Relaxed structures from a DFT study of interstitial H in amorphous InGaZnO4 of low density (5.24 g/cm³)

They can include metastable forms and reference structures, such as a clean host or a free molecule. Learned potentials proposed many of the starting structures, and made any amorphous part.

A periodic cell (Ga24HIn24O96Zn24, charge +1), relaxed in r2SCAN:
169
Lattice="13.1922 0 0 0 13.1922 0 0 0 13.1922" pbc="T T T"
Ga 8.207 0.745 0.434
O 11.486 2.693 0.366
O 9.911 6.741 0.354
O 6.111 8.256 0.388
O 12.287 11.729 0.477
O 2.701 12.667 0.532
In 11.554 0.5 0.593
Zn 12.915 3.956 0.803
O 7.175 5.364 0.882
O 0.483 0.841 1.017
Ga 9.887 3.338 1.101
O 12.88 5.926 1.221
O 8.47 2.258 1.431
Zn 7.207 11.179 1.43
O 1.437 9.827 1.528
In 1.003 11.896 1.551
O 5.372 12.135 1.636
O 3.29 4.608 1.749
Zn 4.415 6.245 1.714
O 8.349 12.696 1.785
In 4.085 0.569 1.988
O 2.706 7.317 2.002
In 10.863 6.489 2.181
Zn 5.918 8.597 2.301
Zn 1.018 2.122 2.368
O 10.301 4.469 2.484
In 1.491 5.679 2.457
O 10.955 0.441 2.624
Ga 7.445 5.873 2.6
O 4.267 9.581 2.651
O 0.439 3.875 2.811
Ga 2.556 8.987 2.784
O 5.458 1.971 2.894
O 7.187 9.919 2.901
O 2.78 1.854 2.973
Zn 7.331 2.41 2.971
O 5.78 6.707 2.982
Zn 4.063 3.355 3.076
O 8.888 6.946 3.103
O 0.135 11.941 3.424
O 3.123 12.352 3.435
Ga 9.253 13.163 3.362
O 7.239 4.287 3.535
O 11.921 7.554 3.647
In 4.899 11.251 3.685
Ga 12.286 0.178 3.893
Zn 8.321 8.707 3.941
O 0.398 1.464 4.208
O 8.652 1.491 4.262
Zn 10.07 4.559 4.386
O 6.138 12.795 4.359
O 1.328 6.226 4.463
O 1.792 9.262 4.452
Zn 11.442 9.053 4.632
O 9.182 11.756 4.567
O 4.176 4.363 4.679
In 2.29 0.514 4.764
Zn 5.06 6.05 4.751
Zn 5.471 1.292 4.907
Ga 12.765 6.519 4.941
Zn 0.76 10.838 4.918
In 0.122 3.438 4.981
O 11.878 4.955 4.977
O 9.702 9.136 5.332
O 11.344 0.137 5.409
Ga 7.208 4.149 5.354
O 4.257 7.672 5.375
O 7.226 8.068 5.423
In 7.325 11.557 5.546
O 5.532 10.449 5.563
O 3.742 1.601 5.747
In 2.262 7.66 5.707
O 8.901 4.773 5.788
O 12.25 10.283 5.813
O 6.715 2.502 5.932
Zn 10.674 11.558 5.854
Ga 5.631 8.692 6.014
Ga 8.263 1.49 6.098
Ga 3.524 3.42 6.123
O 1.441 12.27 6.075
O 6.333 5.544 6.192
Zn 8.11 6.537 6.189
O 1.734 3.817 6.252
O 0.063 7.45 6.512
O 12.498 2.741 6.825
O 7.672 13.147 6.874
Ga 9.305 9.053 7.119
In 11.401 1.118 7.218
O 9.496 2.208 7.33
O 8.001 10.404 7.424
Zn 12.448 9.142 7.509
O 4.442 3.72 7.677
O 8.995 7.334 7.691
O 2.539 7.159 7.788
O 10.479 12.447 7.75
Zn 0.707 3.435 7.894
Zn 6.024 4.814 7.949
O 5.57 8.623 7.897
Ga 1.208 12.165 7.857
Ga 0.81 6.678 8.13
O 10.665 9.646 8.249
Zn 8.557 12.296 8.3
O 13.114 0.217 8.544
O 0.336 10.631 8.532
Ga 9.205 3.423 8.717
Ga 6.826 9.693 8.718
O 7.748 4.577 8.799
O 2.754 12.539 8.767
O 0.219 5.147 8.879
H 4.98 1.551 8.97
In 4.147 7.717 9.139
O 13.035 7.878 9.162
In 11.655 11.542 9.184
O 1.903 2.823 9.304
O 4.976 5.757 9.415
O 10.313 4.8 9.491
In 8.777 6.392 9.528
Zn 2.572 1.034 9.627
In 3.746 3.933 9.593
O 3.029 9.466 9.641
O 6.044 11.096 9.581
O 4.468 1.746 9.768
In 4.014 11.288 9.804
Zn 11.862 6.211 9.888
O 7.944 8.816 9.876
Zn 9.883 9.303 10.13
O 9.556 2.275 10.198
In 1.002 9.261 10.194
O 8.58 12.469 10.184
Ga 12.975 0.938 10.303
O 12.469 2.671 10.441
O 10.411 7.362 10.608
O 11.483 13.12 10.668
Ga 9.715 0.551 10.831
In 0.795 4.056 10.841
O 11.531 10.235 10.761
O 5.323 7.969 10.969
O 2.63 4.931 11.05
O 1.378 0.691 11.202
Zn 6.913 12.103 11.17
In 10.845 3.663 11.282
In 5.748 5.716 11.394
O 7.728 6.346 11.406
O 4.569 12.582 11.385
O 5.049 3.703 11.574
O 12.409 5.286 11.613
In 5.189 1.536 11.777
O 1.41 7.815 11.929
In 7.237 8.941 11.924
O 0.884 10.49 11.899
O 9.22 9.388 12.225
O 6.948 0.668 12.304
Ga 10.411 8.049 12.383
Ga 12.253 10.407 12.428
Ga 4.534 8.04 12.648
O 9.78 0.58 12.676
O 9.408 4.122 12.669
Zn 13.112 6.862 12.7
O 6.605 10.863 12.669
O 3.561 9.574 12.764
Ga 1.873 1.169 12.918
O 1.285 3.207 12.903
In 3.3 4.114 12.895
O 4.329 6.206 12.925
Ga 8.512 5.683 12.95
O 12.03 8.614 13.019
Ga 1.75 9.251 13.011
In 4.478 11.41 13.128
O 3.652 1.885 13.176

A periodic cell (Ga24HIn24O96Zn24, charge +1), relaxed in HSE06:
169
Lattice="13.1922 0 0 0 13.1922 0 0 0 13.1922" pbc="T T T"
O 9.936 6.694 0.328
Ga 8.215 0.754 0.431
O 11.495 2.676 0.414
O 6.082 8.276 0.365
O 12.287 11.733 0.455
In 11.549 0.498 0.613
O 2.694 12.671 0.553
Zn 12.923 3.946 0.82
O 7.186 5.367 0.862
O 0.48 0.839 1.016
Ga 9.899 3.338 1.109
O 12.894 5.919 1.226
O 8.478 2.265 1.426
Zn 7.205 11.192 1.433
O 1.442 9.839 1.511
In 0.98 11.896 1.525
O 5.354 12.126 1.635
O 3.284 4.607 1.736
Zn 4.395 6.251 1.695
O 8.354 12.706 1.781
In 4.086 0.552 2.016
O 2.689 7.316 2.01
In 10.844 6.481 2.172
Zn 5.902 8.599 2.285
Zn 1.029 2.107 2.382
O 10.307 4.472 2.49
In 1.492 5.675 2.461
O 10.966 0.406 2.636
Ga 7.437 5.873 2.579
O 4.258 9.579 2.678
O 0.461 3.868 2.827
Ga 2.547 8.989 2.776
O 5.458 1.961 2.896
O 7.179 9.912 2.884
O 2.788 1.841 2.978
Zn 7.333 2.415 2.963
O 5.772 6.7 2.959
Zn 4.061 3.351 3.077
O 8.875 6.958 3.052
O 0.163 11.947 3.411
Ga 9.256 13.148 3.365
O 7.24 4.294 3.526
O 3.169 12.365 3.48
O 11.889 7.513 3.661
In 4.916 11.24 3.694
Ga 12.304 0.167 3.898
Zn 8.302 8.693 3.934
O 0.414 1.451 4.221
O 8.664 1.48 4.257
Zn 10.114 4.545 4.404
O 1.791 9.252 4.448
O 6.144 12.784 4.366
O 1.33 6.24 4.457
Zn 11.408 9.028 4.631
O 9.179 11.752 4.58
O 4.175 4.363 4.681
Zn 5.074 6.053 4.749
In 2.303 0.506 4.782
Zn 5.476 1.287 4.908
Ga 12.771 6.503 4.943
Zn 0.762 10.835 4.916
In 0.148 3.418 4.99
O 11.913 4.927 5.003
Ga 7.226 4.155 5.339
O 9.679 9.096 5.348
O 11.369 0.124 5.413
O 4.257 7.661 5.405
O 7.195 8.034 5.397
O 5.557 10.446 5.561
In 7.326 11.574 5.561
O 3.744 1.604 5.746
In 2.266 7.66 5.697
O 8.907 4.792 5.767
O 12.242 10.265 5.79
O 6.739 2.506 5.912
Zn 10.681 11.556 5.859
Ga 5.633 8.693 6.016
Ga 8.277 1.491 6.088
Ga 3.534 3.42 6.126
O 1.443 12.265 6.083
O 6.336 5.521 6.194
Zn 8.097 6.54 6.207
O 1.746 3.816 6.252
O 0.06 7.442 6.509
O 12.523 2.713 6.824
O 7.684 13.158 6.873
Ga 9.295 9.052 7.135
In 11.417 1.107 7.21
O 9.519 2.2 7.317
O 8.002 10.411 7.426
Zn 12.446 9.151 7.506
O 4.435 3.701 7.694
O 8.925 7.354 7.735
O 2.533 7.193 7.784
O 10.498 12.446 7.757
Zn 0.713 3.451 7.895
O 5.577 8.643 7.899
Ga 1.203 12.171 7.863
Zn 6.022 4.793 7.95
Ga 0.813 6.691 8.122
O 10.664 9.639 8.245
Zn 8.57 12.312 8.301
O 13.12 0.224 8.548
O 0.327 10.64 8.547
Ga 9.213 3.402 8.709
Ga 6.817 9.729 8.721
O 7.764 4.551 8.778
O 2.747 12.544 8.771
O 0.233 5.163 8.876
H 4.981 1.563 9
In 4.163 7.722 9.117
O 13.053 7.891 9.164
In 11.656 11.542 9.194
O 1.901 2.83 9.314
O 4.963 5.755 9.411
O 10.323 4.789 9.476
In 8.788 6.341 9.527
O 6.024 11.146 9.543
Zn 2.574 1.039 9.643
In 3.741 3.933 9.6
O 3.052 9.477 9.638
O 4.468 1.752 9.793
In 4.013 11.309 9.795
Zn 11.873 6.224 9.89
O 7.917 8.906 9.921
Zn 9.854 9.3 10.133
O 9.57 2.28 10.197
In 1.046 9.248 10.18
O 8.561 12.514 10.181
Ga 12.976 0.945 10.305
O 12.476 2.675 10.47
O 10.39 7.359 10.598
O 11.482 13.135 10.646
Ga 9.721 0.558 10.837
In 0.797 4.055 10.847
O 11.43 10.29 10.784
O 5.312 7.964 10.951
O 2.629 4.91 11.059
O 1.371 0.698 11.21
Zn 6.892 12.133 11.157
In 10.85 3.676 11.262
In 5.732 5.727 11.387
O 7.724 6.283 11.373
O 4.558 12.584 11.387
O 5.045 3.714 11.58
O 12.416 5.29 11.598
In 5.191 1.556 11.793
O 1.418 7.825 11.93
In 7.223 8.982 11.944
O 0.849 10.473 11.865
O 6.939 0.693 12.317
O 9.193 9.35 12.296
Ga 10.395 8.032 12.382
Ga 12.226 10.401 12.414
Ga 4.517 8.052 12.618
O 9.79 0.58 12.68
O 9.437 4.106 12.666
Zn 13.119 6.865 12.708
O 6.592 10.89 12.659
O 3.554 9.592 12.756
Ga 1.872 1.174 12.925
O 1.29 3.206 12.907
In 3.3 4.106 12.895
Ga 8.518 5.658 12.925
O 4.322 6.221 12.907
O 12.019 8.61 12.99
Ga 1.744 9.27 12.994
In 4.47 11.425 13.124
O 3.649 1.885 13.168

A periodic cell (Ga24HIn24O96Zn24, charge +1), relaxed in r2SCAN:
169
Lattice="13.1922 0 0 0 13.1922 0 0 0 13.1922" pbc="T T T"
O 3.651 1.847 0.075
Ga 8.201 0.73 0.425
O 11.495 2.687 0.367
O 9.909 6.743 0.354
O 6.123 8.242 0.371
O 12.27 11.723 0.478
O 2.689 12.638 0.537
In 11.555 0.505 0.583
Zn 12.932 3.949 0.771
O 7.195 5.348 0.888
O 0.49 0.839 1.037
Ga 9.897 3.341 1.087
O 12.874 5.919 1.21
O 8.493 2.246 1.419
Zn 7.209 11.165 1.395
O 1.412 9.812 1.533
In 0.981 11.878 1.517
O 5.377 12.13 1.625
Zn 4.386 6.261 1.705
O 3.268 4.608 1.754
O 8.343 12.682 1.778
In 4.075 0.562 1.963
O 2.681 7.314 2.025
In 10.873 6.487 2.172
Zn 5.914 8.587 2.272
Zn 1.052 2.126 2.372
O 10.287 4.472 2.477
In 1.47 5.681 2.461
O 10.943 0.409 2.616
Ga 7.449 5.878 2.594
O 4.261 9.563 2.637
O 0.435 3.867 2.797
Ga 2.545 8.99 2.788
O 5.469 1.978 2.878
Zn 7.36 2.455 2.93
O 7.16 9.925 2.899
Zn 4.075 3.361 3.018
O 5.775 6.701 2.96
O 2.796 1.833 3.084
O 8.893 6.941 3.107
O 3.195 12.345 3.439
Ga 9.232 13.147 3.355
O 7.224 4.297 3.545
O 0.238 12.014 3.453
O 11.929 7.572 3.631
In 4.954 11.218 3.653
Ga 12.265 0.178 3.882
Zn 8.295 8.695 3.934
O 0.362 1.479 4.198
O 8.631 1.48 4.255
Zn 10.033 4.588 4.371
O 6.168 12.764 4.355
O 1.317 6.208 4.478
O 1.782 9.264 4.457
O 4.189 4.363 4.633
Zn 11.404 9.048 4.629
O 9.188 11.741 4.562
In 2.193 0.427 4.686
Zn 5.093 6.068 4.731
Zn 5.594 1.304 4.779
O 11.847 4.986 4.948
Ga 12.756 6.538 4.938
Zn 0.736 10.818 4.938
In 0.053 3.444 4.951
O 9.67 9.116 5.331
O 11.354 0.126 5.414
Ga 7.197 4.142 5.365
O 4.243 7.663 5.36
O 7.182 8.017 5.38
O 5.536 10.435 5.563
In 7.341 11.523 5.557
In 2.253 7.66 5.706
O 3.754 1.565 5.804
O 8.886 4.765 5.794
O 12.228 10.279 5.804
O 6.695 2.484 5.917
Zn 10.659 11.563 5.871
Ga 5.617 8.678 6.012
Ga 8.257 1.477 6.099
Ga 3.482 3.578 6.099
O 1.453 12.259 6.09
O 1.691 3.752 6.204
O 6.31 5.525 6.201
Zn 8.089 6.53 6.2
O 0.058 7.462 6.509
H 3.939 1.226 6.696
O 12.439 2.764 6.801
O 7.676 13.127 6.862
Ga 9.314 9.043 7.127
In 11.38 1.118 7.221
O 9.475 2.204 7.328
O 7.998 10.38 7.418
Zn 12.454 9.145 7.517
O 4.397 3.755 7.626
O 8.996 7.323 7.683
O 2.54 7.131 7.774
O 10.456 12.446 7.753
Zn 0.666 3.402 7.88
O 5.574 8.575 7.891
Ga 1.208 12.184 7.881
Zn 6.003 4.806 7.972
Ga 0.807 6.678 8.129
O 10.671 9.644 8.246
Zn 8.524 12.301 8.321
O 13.09 0.218 8.527
O 0.336 10.641 8.533
Ga 9.186 3.419 8.72
Ga 6.824 9.658 8.71
O 2.77 12.56 8.745
O 7.742 4.584 8.787
O 0.197 5.146 8.855
In 4.146 7.671 9.142
O 13.046 7.887 9.158
In 11.65 11.551 9.183
O 1.838 2.785 9.263
O 4.964 5.702 9.444
O 10.301 4.796 9.487
In 8.768 6.394 9.531
In 3.771 3.803 9.595
O 3.038 9.448 9.62
O 6.053 11.071 9.552
Zn 2.672 1.026 9.744
In 4.023 11.283 9.771
O 4.389 1.829 9.931
Zn 11.862 6.194 9.876
O 7.956 8.787 9.86
Zn 9.89 9.299 10.13
O 9.553 2.269 10.193
In 1.017 9.264 10.193
O 8.563 12.465 10.198
Ga 12.989 0.944 10.288
O 12.465 2.668 10.441
O 10.422 7.353 10.6
O 11.485 13.129 10.661
Ga 9.711 0.544 10.827
In 0.818 4.037 10.809
O 11.531 10.239 10.755
O 2.673 4.862 11.035
O 5.325 7.962 10.955
O 1.359 0.656 11.222
Zn 6.859 12.117 11.162
In 10.849 3.659 11.267
In 5.74 5.708 11.428
O 7.726 6.361 11.412
O 4.583 12.519 11.373
O 12.43 5.271 11.601
In 5.189 1.573 11.772
O 5.154 3.746 11.81
O 1.409 7.806 11.92
In 7.247 8.929 11.907
O 0.881 10.482 11.909
O 9.23 9.382 12.209
O 6.914 0.643 12.34
Ga 10.416 8.039 12.375
Ga 12.248 10.399 12.422
Ga 4.537 8.05 12.634
O 9.779 0.577 12.672
O 9.423 4.128 12.659
Zn 13.113 6.849 12.682
O 6.611 10.841 12.661
O 3.548 9.563 12.78
Ga 1.875 1.165 12.922
O 1.298 3.188 12.899
In 3.323 4.097 12.902
Ga 8.515 5.681 12.943
O 4.285 6.241 12.934
O 12.033 8.608 13.015
Ga 1.741 9.232 13.016
In 4.474 11.398 13.12

A periodic cell (Ga24HIn24O96Zn24, charge +1), relaxed in HSE06:
169
Lattice="13.1922 0 0 0 13.1922 0 0 0 13.1922" pbc="T T T"
O 3.65 1.833 0.083
O 9.932 6.705 0.33
O 6.101 8.264 0.344
Ga 8.21 0.741 0.42
O 11.505 2.668 0.425
O 12.273 11.727 0.458
In 11.551 0.502 0.605
O 2.678 12.634 0.552
Zn 12.94 3.939 0.789
O 7.214 5.354 0.874
O 0.488 0.834 1.037
Ga 9.91 3.341 1.097
O 12.886 5.912 1.218
O 8.499 2.254 1.412
Zn 7.203 11.181 1.394
O 1.417 9.821 1.518
In 0.962 11.876 1.501
O 5.355 12.122 1.619
O 3.262 4.609 1.748
Zn 4.366 6.268 1.687
O 8.345 12.694 1.773
In 4.073 0.552 1.976
O 2.664 7.311 2.036
In 10.854 6.481 2.163
Zn 5.9 8.591 2.252
Zn 1.059 2.114 2.382
O 10.291 4.477 2.485
In 1.47 5.676 2.467
O 10.95 0.372 2.628
Ga 7.445 5.88 2.577
O 4.253 9.559 2.663
O 0.455 3.861 2.817
Ga 2.537 8.99 2.781
O 5.466 1.968 2.881
Zn 7.358 2.461 2.919
O 5.769 6.697 2.937
O 7.154 9.918 2.879
Zn 4.07 3.356 3.02
O 2.8 1.819 3.089
O 8.883 6.955 3.065
O 0.256 12.009 3.442
Ga 9.23 13.133 3.357
O 7.224 4.304 3.536
O 3.232 12.358 3.472
O 11.898 7.53 3.646
In 4.965 11.21 3.655
Ga 12.279 0.161 3.886
Zn 8.279 8.686 3.93
O 0.373 1.462 4.207
O 8.638 1.468 4.25
Zn 10.074 4.578 4.39
O 6.172 12.751 4.358
O 1.32 6.222 4.474
O 1.785 9.256 4.454
O 4.183 4.366 4.632
Zn 11.377 9.024 4.629
O 9.18 11.739 4.575
In 2.203 0.417 4.693
Zn 5.106 6.073 4.726
Zn 5.595 1.291 4.78
Ga 12.762 6.521 4.942
Zn 0.739 10.814 4.938
In 0.075 3.421 4.96
O 11.879 4.958 4.979
O 9.653 9.088 5.346
O 11.375 0.107 5.418
Ga 7.209 4.145 5.35
O 4.244 7.652 5.389
O 7.159 7.989 5.361
O 5.556 10.431 5.555
In 7.337 11.538 5.572
In 2.258 7.66 5.697
O 3.751 1.56 5.808
O 8.887 4.779 5.776
O 12.224 10.26 5.784
O 6.714 2.485 5.896
Zn 10.664 11.554 5.874
Ga 5.619 8.679 6.011
Ga 8.267 1.478 6.09
Ga 3.486 3.575 6.093
O 1.457 12.257 6.094
O 1.699 3.752 6.204
O 6.31 5.502 6.202
Zn 8.074 6.528 6.219
O 0.057 7.454 6.507
H 3.932 1.223 6.696
O 12.458 2.733 6.797
O 7.681 13.138 6.861
Ga 9.304 9.041 7.14
In 11.393 1.103 7.211
O 9.493 2.195 7.317
O 7.999 10.386 7.42
Zn 12.453 9.154 7.517
O 4.387 3.741 7.628
O 8.933 7.34 7.723
O 2.538 7.159 7.771
O 10.471 12.442 7.759
Zn 0.663 3.421 7.881
O 5.58 8.592 7.89
Ga 1.209 12.193 7.884
Zn 6.003 4.782 7.973
Ga 0.811 6.69 8.121
O 10.669 9.637 8.241
Zn 8.534 12.316 8.32
O 13.096 0.225 8.53
O 0.333 10.653 8.547
Ga 9.193 3.4 8.712
Ga 6.816 9.687 8.712
O 2.771 12.571 8.743
O 7.757 4.561 8.769
O 0.214 5.162 8.855
In 4.163 7.674 9.121
O 13.065 7.9 9.159
In 11.655 11.554 9.191
O 1.827 2.788 9.271
O 4.95 5.691 9.445
O 10.31 4.788 9.471
In 8.778 6.351 9.532
O 6.035 11.113 9.514
In 3.741 3.809 9.577
O 3.059 9.457 9.615
Zn 2.686 1.03 9.762
In 4.023 11.298 9.755
Zn 11.874 6.207 9.879
O 7.931 8.86 9.898
O 4.385 1.869 9.976
Zn 9.864 9.298 10.134
O 9.565 2.276 10.191
In 1.058 9.253 10.18
O 8.544 12.511 10.194
Ga 12.995 0.951 10.288
O 12.473 2.671 10.479
O 10.404 7.35 10.592
O 11.485 13.145 10.635
Ga 9.719 0.552 10.831
In 0.822 4.035 10.822
O 11.444 10.291 10.774
O 5.315 7.954 10.935
O 2.679 4.829 11.048
Zn 6.835 12.151 11.146
O 1.358 0.666 11.227
In 10.853 3.674 11.244
In 5.722 5.712 11.426
O 7.722 6.298 11.381
O 4.568 12.521 11.363
O 12.441 5.276 11.587
In 5.202 1.618 11.8
O 5.174 3.764 11.886
O 1.416 7.817 11.921
In 7.235 8.971 11.921
O 0.853 10.466 11.876
O 9.208 9.351 12.262
O 6.906 0.667 12.352
Ga 10.404 8.026 12.372
Ga 12.227 10.395 12.408
Ga 4.524 8.063 12.603
O 6.598 10.869 12.648
O 9.791 0.578 12.675
O 9.458 4.116 12.659
Zn 13.121 6.852 12.693
O 3.545 9.582 12.771
Ga 1.876 1.161 12.928
O 1.307 3.187 12.91
In 3.325 4.085 12.912
Ga 8.523 5.658 12.919
O 4.275 6.262 12.918
O 12.023 8.605 12.988
Ga 1.739 9.252 13
In 4.466 11.416 13.106

A periodic cell (Ga24HIn24O96Zn24, charge +1), relaxed in r2SCAN:
169
Lattice="13.1922 0 0 0 13.1922 0 0 0 13.1922" pbc="T T T"
O 3.661 1.845 0.079
O 9.937 6.703 0.328
Ga 8.214 0.733 0.441
O 11.504 2.676 0.37
O 6.128 8.242 0.355
O 12.289 11.709 0.488
O 2.695 12.633 0.54
In 11.573 0.487 0.586
Zn 12.934 3.945 0.78
O 7.197 5.33 0.813
O 0.496 0.826 1.032
Ga 9.9 3.318 1.087
O 12.889 5.921 1.214
O 8.488 2.243 1.444
Zn 7.209 11.19 1.424
O 1.431 9.813 1.544
In 1.001 11.881 1.557
O 5.369 12.129 1.649
Zn 4.361 6.275 1.709
O 3.289 4.608 1.803
O 8.365 12.683 1.796
In 4.077 0.577 1.981
O 2.676 7.313 2.05
In 10.896 6.494 2.149
Zn 5.915 8.647 2.219
Zn 1.031 2.116 2.373
O 10.295 4.482 2.45
In 1.469 5.668 2.473
Ga 7.484 5.829 2.514
O 10.967 0.418 2.622
O 4.267 9.55 2.722
O 0.418 3.861 2.81
Ga 2.539 8.988 2.817
O 5.456 1.97 2.943
O 5.828 6.72 2.853
O 7.167 9.936 2.926
O 2.782 1.856 3.024
Zn 7.337 2.367 2.97
Zn 4.078 3.342 3.065
O 8.884 6.923 3.075
O 0.152 11.935 3.443
O 3.141 12.345 3.432
Ga 9.278 13.133 3.364
O 7.248 4.274 3.507
O 11.904 7.567 3.646
In 4.923 11.261 3.678
Ga 12.285 0.164 3.899
Zn 8.249 8.646 3.919
O 0.387 1.453 4.211
O 8.666 1.459 4.265
Zn 10.085 4.623 4.338
O 6.183 12.8 4.34
O 1.314 6.203 4.482
O 1.756 9.236 4.478
Zn 11.323 9.034 4.641
O 9.229 11.703 4.563
Zn 5.495 6.543 4.714
In 2.26 0.466 4.759
O 4.116 4.325 4.771
Zn 5.461 1.258 4.939
Ga 12.758 6.543 4.945
Zn 0.711 10.798 4.936
In 0.05 3.416 4.967
O 11.869 4.981 4.965
H 4.984 4.491 5.181
Ga 7.337 4.104 5.323
O 6.997 7.922 5.307
O 11.339 0.152 5.417
O 4.236 7.757 5.447
O 9.586 8.947 5.353
In 7.364 11.562 5.532
O 5.536 10.53 5.609
In 2.251 7.624 5.723
O 3.721 1.532 5.77
O 8.947 4.843 5.771
O 12.176 10.25 5.804
O 6.738 2.496 5.905
Zn 10.688 11.59 5.896
Ga 8.271 1.461 6.098
O 6.275 5.41 6.092
Ga 5.575 8.814 6.113
O 1.405 12.239 6.079
Ga 3.392 3.287 6.224
O 1.654 3.774 6.234
Zn 8.093 6.556 6.189
O 0.058 7.449 6.528
O 12.414 2.771 6.821
O 7.7 13.121 6.871
In 11.385 1.114 7.242
Ga 9.318 9.056 7.162
O 9.483 2.206 7.319
O 7.991 10.379 7.407
Zn 12.463 9.135 7.525
O 4.364 3.816 7.636
O 8.877 7.358 7.713
O 2.54 7.139 7.804
O 10.464 12.438 7.773
Zn 0.632 3.416 7.906
Zn 6.004 4.778 7.939
Ga 1.211 12.17 7.87
O 5.596 8.61 7.952
Ga 0.812 6.672 8.151
O 10.68 9.629 8.26
Zn 8.528 12.306 8.34
O 13.089 0.204 8.536
O 0.336 10.624 8.531
Ga 9.195 3.401 8.72
O 7.758 4.577 8.719
Ga 6.849 9.701 8.755
O 2.733 12.529 8.794
O 0.19 5.151 8.886
In 4.155 7.656 9.165
O 13.054 7.885 9.18
In 11.672 11.554 9.202
O 1.848 2.798 9.259
O 10.303 4.781 9.494
O 5.01 5.703 9.452
In 8.779 6.363 9.527
In 3.785 3.817 9.609
O 3.065 9.446 9.64
O 6.066 11.121 9.56
Zn 2.698 1.04 9.693
In 4.033 11.294 9.781
Zn 11.874 6.191 9.902
O 7.977 8.854 9.907
O 4.401 1.849 9.952
O 9.571 2.251 10.184
In 1.045 9.26 10.193
Zn 9.898 9.312 10.158
O 8.581 12.453 10.215
Ga 13.017 0.937 10.296
O 12.486 2.663 10.433
O 10.422 7.349 10.593
O 11.509 13.129 10.686
Ga 9.73 0.533 10.841
In 0.841 4.027 10.83
O 11.524 10.247 10.773
O 5.342 7.963 10.961
O 2.692 4.859 11.06
O 1.39 0.676 11.217
Zn 6.863 12.137 11.18
In 10.871 3.636 11.268
O 7.744 6.342 11.384
O 4.601 12.53 11.383
In 5.753 5.707 11.455
O 12.443 5.26 11.618
In 5.201 1.582 11.785
O 5.173 3.751 11.851
O 1.443 7.804 11.933
In 7.266 8.959 11.935
O 0.889 10.472 11.906
O 9.251 9.37 12.265
O 6.925 0.649 12.358
Ga 10.434 8.024 12.374
Ga 12.261 10.39 12.434
O 9.426 4.082 12.643
Ga 4.535 8.053 12.623
O 9.79 0.578 12.685
Zn 13.146 6.842 12.683
O 6.622 10.861 12.688
O 3.565 9.572 12.807
Ga 1.893 1.148 12.927
O 1.308 3.196 12.919
In 3.337 4.085 12.935
Ga 8.546 5.651 12.897
O 4.279 6.249 12.942
O 12.052 8.59 13.012
Ga 1.755 9.239 13.026
In 4.476 11.418 13.127
